Relaxed crystal structures

Sr4CoRe2O12 (R-3m), relaxed in r2SCAN+U:
{"group": "R-3m", "cell": {"a": 5.54, "c": 26.848}, "sites": [["Sr", "6c", 0, 0, 0.1326], ["Sr", "6c", 0, 0, 0.2918], ["Co", "3a", 0, 0, 0], ["Re", "6c", 0, 0, 0.4209], ["O", "18h", 0.1583, 0.8417, 0.623], ["O", "18h", 0.1622, 0.8378, 0.4564]]}

Sr2Co2O5 (Cc), relaxed in r2SCAN+U:
{"group": "Cc", "cell": {"a": 16.565, "b": 5.603, "c": 5.473, "beta": 109.24}, "sites": [["Sr", "4a", 0, 0.2382, 0], ["Sr", "4a", 0.2217, 0.2613, 0.2215], ["Co", "4a", 0.1108, 0.2503, 0.6146], ["Co", "4a", 0.3608, 0.1894, 0.8297], ["O", "4a", 0.1042, 0.4838, 0.3685], ["O", "4a", 0.1175, 0.0121, 0.8553], ["O", "4a", 0.2518, 0.2934, 0.7671], ["O", "4a", 0.3608, 0.1143, 0.4891], ["O", "4a", 0.47, 0.2924, 0.9844]]}

Sr3Co2O6 (Imm2), relaxed in r2SCAN+U:
{"group": "Imm2", "cell": {"a": 20.006, "b": 4.022, "c": 3.718}, "sites": [["Sr", "2a", 0, 0, 0], ["Sr", "4c", 0.1804, 0, -0.0115], ["Co", "4c", 0.3977, 0, 0.0019], ["O", "4c", 0.0896, 0, 0.4977], ["O", "4c", 0.304, 0, 0.9699], ["O", "4c", 0.4206, 0, 0.4923]]}

Sr2Co2O5 (Pbam), relaxed in r2SCAN+U:
{"group": "Pbam", "cell": {"a": 5.659, "b": 11.163, "c": 3.598}, "sites": [["Sr", "4h", 0.2887, 0.3679, 0.5], ["Co", "4g", 0.2583, 0.1268, 0], ["O", "4h", 0.3209, 0.0957, 0.5], ["O", "4g", 0.0381, 0.2564, 0], ["O", "2a", 0, 0, 0]]}

Sr2Co2O5 (Cmmm), relaxed in r2SCAN+U:
{"group": "Cmmm", "cell": {"a": 8.226, "b": 7.712, "c": 3.58}, "sites": [["Sr", "4h", 0.2369, 0, 0.5], ["Co", "4i", 0, 0.2468, 0], ["O", "2a", 0, 0, 0], ["O", "4e", 0.25, 0.25, 0], ["O", "4j", 0, 0.3127, 0.5]]}

Sr2Co2O5 (Cmcm), relaxed in r2SCAN+U:
{"group": "Cmcm", "cell": {"a": 7.903, "b": 7.782, "c": 7.617}, "sites": [["Sr", "8e", 0.2369, 0, 0], ["Co", "4c", 0, 0.2351, 0.25], ["Co", "4c", 0, 0.7462, 0.25], ["O", "4c", 0, -0.009, 0.25], ["O", "8f", 0, 0.3018, 0.477], ["O", "8g", 0.2708, 0.2168, 0.25]]}
